Relaxed surfaces of Th11Te10O12 (I4/mmm)

Miller indices refer to the conventional cell with roughly a = 4.1 Å, c = 83.0 Å. A slab's termination, or an adsorbate's site, needn't be the most stable one. Unless it was free, the lattice is the bulk crystal's, which may come from another functional.

A (103) slab (36 O, 30 Te and 33 Th atoms), relaxed in r2SCAN+rVV10 with the first 33 atoms held:
99
Lattice="4.097 0 0 -2.0485 41.9997 0 0 0 27.3832" pbc="T T F"
O 0 1.037 11.863
Th 0 15.431 11.921
Te 2.049 29.607 11.947
Th 2.049 2.342 12.056
O 2.049 16.709 12.11
O 0 32.374 12.357
Te 0 19.476 12.519
Th 2.049 33.653 12.546
Te 2.049 5.961 12.591
O 0 8.726 13
Th 0 23.114 13.058
Te 2.049 37.275 13.081
Th 2.049 10.004 13.189
O 2.049 24.392 13.247
O 0 40.063 13.494
Te 2.049 13.642 13.727
Te 0 27.158 13.656
Th 2.049 41.4 13.692
O 2.049 0.738 13.889
O 0 16.409 14.137
Th 0 30.797 14.194
Te 0 3.526 14.302
Th 2.049 17.687 14.326
O 2.049 32.075 14.383
Th 0 7.148 14.838
Te 0 34.84 14.792
Te 2.049 21.325 14.864
O 2.049 8.426 15.027
O 0 24.092 15.273
Th 0 38.458 15.327
Te 0 11.194 15.436
Th 2.049 25.37 15.462
O 2.049 39.763 15.52
Te 2.049 30.761 7.715
O 0 2.076 7.799
Th 0 16.358 8.019
Te 0 19.697 8.09
Th 2.049 2.981 8.227
Te 2.049 6.901 8.312
O 2.049 17.098 8.337
O 0 33.252 8.572
Th 2.049 34.058 8.66
Te 2.049 38.597 8.711
Te 2.049 13.932 8.763
O 0 9.601 9.137
Th 0 23.945 9.226
Th 2.049 10.444 9.277
Te 0 27.389 9.296
O 2.049 24.726 9.352
O 2.049 1.542 9.825
Th 2.049 41.849 9.805
Th 0 31.293 9.997
O 0 16.913 10.142
O 0 41.01 10.056
Th 2.049 18.496 10.245
Te 0 4.283 10.265
O 2.049 32.714 10.412
Th 0 7.62 10.674
Te 2.049 21.843 10.686
Te 0 35.613 10.653
O 2.049 9.059 11.003
Th 0 39.039 11.222
Te 0 11.956 11.333
O 0 24.658 11.288
Th 2.049 26.186 11.344
O 2.049 40.339 11.576
O 0 0.462 15.808
Th 0 14.614 16.039
Te 2.049 28.844 16.05
O 2.049 16.143 16.095
Th 2.049 1.762 16.161
O 0 31.742 16.38
Te 2.049 5.188 16.73
Te 0 18.958 16.697
Th 2.049 33.181 16.709
O 0 8.087 16.971
Th 0 22.304 17.138
Te 2.049 36.518 17.118
O 2.049 23.887 17.241
O 0 41.791 17.327
Th 2.049 9.508 17.386
O 0 39.258 17.558
Th 2.049 40.951 17.578
O 0 16.074 18.031
Te 2.049 13.411 18.087
Th 0 30.357 18.107
Th 2.049 16.856 18.157
O 2.049 31.2 18.246
Te 0 26.868 18.62
Te 0 2.204 18.672
Th 0 6.742 18.723
O 2.049 7.549 18.811
O 0 23.702 19.046
Te 0 33.9 19.071
Th 0 37.819 19.156
Te 2.049 21.103 19.294
Th 2.049 24.443 19.364
O 2.049 38.725 19.585
Te 0 10.04 19.668

A (107) slab (36 O, 30 Te and 33 Th atoms), relaxed in r2SCAN+rVV10 with the first 41 atoms held:
99
Lattice="4.097 0 0 -2.0485 43.9526 0 0 0 29.002" pbc="T T F"
Te 0 1.913 12.14
Te 2.049 20.654 12.107
Th 2.049 33.259 12.124
Th 2.049 8.499 12.247
Te 0 39.91 12.252
O 2.049 15.288 12.422
O 0 34.537 12.565
O 0 23.298 13.02
Th 0 30.066 13.189
O 2.049 42.553 13.164
Th 0 5.389 13.34
Te 0 17.932 13.335
Te 2.049 11.976 13.446
Th 2.049 24.519 13.441
Te 2.049 37.202 13.484
O 2.049 31.313 13.619
Th 0 43.774 13.586
O 2.049 6.61 13.762
O 0 14.62 14.359
Th 0 21.408 14.535
O 2.049 33.869 14.501
Te 2.049 27.981 14.636
Te 0 9.254 14.674
Th 2.049 40.663 14.679
Te 2.049 3.298 14.785
Th 2.049 15.841 14.78
Th 0 35.116 14.932
O 2.049 22.63 14.956
O 0 41.884 15.101
O 0 30.645 15.556
O 0 5.942 15.698
Th 0 12.73 15.874
Te 0 25.272 15.868
Te 0 0.576 16.013
Te 2.049 19.317 15.98
Th 2.049 31.923 15.997
Th 2.049 7.163 16.119
Te 0 38.574 16.125
O 2.049 13.951 16.295
O 0 33.2 16.438
O 0 21.961 16.893
Te 0 27.86 7.971
O 0 32.947 8.022
Te 0 3.13 8.119
Th 2.049 34.41 8.537
O 0 35.405 8.951
Te 0 19.189 9.317
O 0 24.563 9.288
Te 2.049 38.417 9.345
Th 0 31.25 9.388
Th 2.049 25.944 9.525
O 2.049 43.813 9.461
Th 2.049 1.27 9.687
Th 0 6.615 9.66
O 2.049 32.488 9.783
O 2.049 7.447 9.88
Te 0 10.271 10.559
O 0 15.912 10.651
Th 0 22.829 10.704
O 2.049 35.105 10.665
Te 2.049 29.207 10.753
Te 2.049 4.467 10.925
Th 2.049 17.345 10.876
Th 0 36.561 10.94
Th 2.049 42.092 10.854
O 2.049 23.866 11.036
O 0 43.138 11.217
O 0 31.928 11.644
O 0 7.162 11.842
Te 0 26.565 11.972
Th 0 14.221 12.065
Th 0 28.732 17.072
O 2.049 41.297 17.076
Te 0 16.597 17.242
Th 0 3.897 17.322
Te 2.049 10.689 17.318
Th 2.049 23.094 17.258
O 2.049 30.059 17.311
Te 2.049 36.043 17.288
Th 0 42.366 17.404
O 2.049 5.3 17.665
O 0 13.378 18.261
Th 0 19.964 18.436
Te 0 8.083 18.526
O 2.049 33.077 18.54
Th 2.049 14.436 18.611
Te 2.049 26.788 18.603
Th 0 34.042 18.606
Th 2.049 39.241 18.559
O 2.049 21.367 18.658
O 0 40.599 18.808
Te 2.049 2.03 18.904
O 0 5.05 19.586
Th 2.049 5.971 19.784
Th 0 11.314 19.779
O 2.049 12.692 20.014
Te 2.049 18.085 19.986
Te 0 37.267 20.1
Te 2.049 9.4 21.316

A (109) slab (36 O, 30 Te and 33 Th atoms), relaxed in r2SCAN+rVV10 with the first 44 atoms held:
99
Lattice="4.097 0 0 -2.0485 45.4545 0 0 0 29.0132" pbc="T T F"
Te 0 7.573 12.15
Th 2.049 22.888 12.222
O 0 12.946 12.293
O 2.049 38.403 12.383
Th 0 28.456 12.452
Th 2.049 14.127 12.817
Te 2.049 44.281 12.751
O 0 4.185 12.887
Th 0 19.695 13.046
O 2.049 29.637 12.976
Te 2.049 34.995 13.112
Th 2.049 5.366 13.412
O 2.049 40.874 13.48
Th 0 10.935 13.641
O 2.049 20.876 13.57
Te 2.049 26.249 13.714
Th 0 42.08 14.015
Te 0 32.192 14.109
Th 0 2.174 14.236
O 2.049 12.115 14.165
Te 2.049 17.488 14.308
O 0 37.572 14.256
Te 0 23.432 14.705
O 2.049 3.355 14.76
O 0 28.806 14.848
Th 2.049 38.807 14.804
Te 2.049 8.728 14.903
Te 0 14.672 15.3
O 0 20.045 15.443
Th 2.049 29.987 15.372
O 0 40.043 15.352
Te 0 45.423 15.499
Th 0 35.535 15.593
Te 0 5.911 15.895
O 0 11.284 16.038
Th 2.049 21.226 15.967
O 2.049 36.741 16.128
Th 0 26.794 16.197
Te 2.049 42.619 16.496
O 0 2.524 16.632
Th 2.049 12.465 16.562
O 2.049 27.975 16.721
Th 0 18.033 16.791
Te 2.049 33.334 16.857
Te 0 17.926 7.69
Te 0 9.117 8.244
O 0 14.531 8.701
Te 0 0.272 8.862
Th 2.049 15.877 9.056
O 0 5.763 9.303
Th 0 21.17 9.478
Th 2.049 7.138 9.637
O 2.049 22.021 9.757
Th 0 12.667 9.949
O 2.049 42.399 9.934
Te 0 33.69 10.225
Th 0 43.753 10.263
O 2.049 13.693 10.388
Th 0 3.92 10.546
Te 2.049 18.959 10.591
O 0 39.084 10.717
Te 0 24.887 10.756
O 2.049 4.945 10.998
Te 2.049 10.393 11.103
Th 2.049 40.508 11.148
O 0 30.275 11.244
Te 0 16.281 11.563
Th 2.049 31.706 11.624
Te 2.049 1.639 11.706
O 0 21.6 11.693
O 0 41.633 11.73
Th 0 37.24 11.924
Th 2.049 3.581 17.083
O 2.049 39.334 17.173
O 2.049 19.322 17.319
Th 0 9.221 17.398
Te 2.049 24.635 17.445
Th 0 40.431 17.681
O 2.049 10.661 17.773
Te 0 30.51 17.933
O 0 36.006 17.869
Th 0 0.359 17.989
O 2.049 1.746 18.339
Te 2.049 16.039 18.259
Te 0 21.961 18.419
Th 2.049 37.152 18.442
O 0 27.203 18.622
Te 2.049 7.269 18.796
O 0 38.552 18.856
Th 2.049 28.233 19.053
O 0 18.9 19.256
Th 0 33.918 19.346
Te 0 43.797 19.379
Th 2.049 19.749 19.536
O 2.049 35.285 19.664
Th 0 25.028 19.955
O 2.049 26.373 20.311
Te 2.049 31.973 20.765
Te 2.049 22.976 21.323
